Relaxed structures: P-3m1 CaMg2As2(0001) on P-3m1 CaCd2As2(0001)

1 cell of CaMg2As2(0001) on 1 of CaCd2As2(0001), with [1-210] along [11-20]; the film is strained by +1.4% and +1.4% in the plane and −0.7% along its normal. The learned potential PET-MAD placed the film on the substrate, for up to three pairs of terminations. DFT then relaxed up to 6 Å on each side of the interface, with the rest of the substrate held and the rest of the film rigid, and the same atoms of each slab alone.

The interface (14 As, 7 Ca, 8 Cd and 6 Mg atoms), relaxed in r2SCAN+rVV10:
35
Lattice="4.3977 0 0 -2.1988 3.8085 0 0 0 60.48" pbc="T T F"
Cd 2.197 1.271 6.62
As -0.004 2.54 7.19
Ca 0.002 0.005 8.994
As 2.198 1.27 10.675
Cd 0 2.539 11.587
Cd 2.199 1.27 13.494
As 0 2.539 14.431
Ca 0 0 16.118
As 2.199 1.27 17.804
Cd 0 2.539 18.742
Cd 2.199 1.27 20.648
As 0 2.539 21.586
Ca 0 0 23.273
As 2.199 1.27 24.959
Cd 0 2.539 25.897
Cd 2.199 1.27 27.803
As -0.003 2.539 28.712
Ca 4.394 0.002 30.401
As 2.196 1.266 32.103
Cd 0 2.535 32.976
Mg 2.199 1.261 34.855
As -0.001 2.529 35.726
Ca 2.201 3.801 37.437
As 2.197 1.259 39.17
Mg -0.001 2.529 39.978
Mg 2.198 1.259 41.878
As -0.001 2.529 42.687
Ca 2.198 3.798 44.452
As 2.198 1.259 46.216
Mg -0.001 2.529 47.025
Mg 2.198 1.259 48.925
As -0.001 2.528 49.733
Ca 2.196 3.804 51.456
As 2.194 1.259 53.276
Mg -0.007 2.528 53.86

The strained slab of P-3m1 CaMg2As2(0001) alone (6 As, 3 Ca and 6 Mg atoms), relaxed in r2SCAN+rVV10:
15
Lattice="4.3977 0 0 -2.1988 3.8085 0 0 0 32" pbc="T T F"
Mg 2.195 1.263 6.59
As -0.004 2.533 7.184
Ca 2.196 3.802 8.997
As 2.197 1.259 10.72
Mg -0.001 2.529 11.528
Mg 2.198 1.259 13.428
As -0.001 2.529 14.237
Ca 2.198 3.798 16.002
As 2.198 1.259 17.766
Mg -0.001 2.529 18.575
Mg 2.198 1.259 20.475
As -0.001 2.528 21.283
Ca 2.196 3.804 23.006
As 2.194 1.259 24.826
Mg -0.007 2.528 25.41
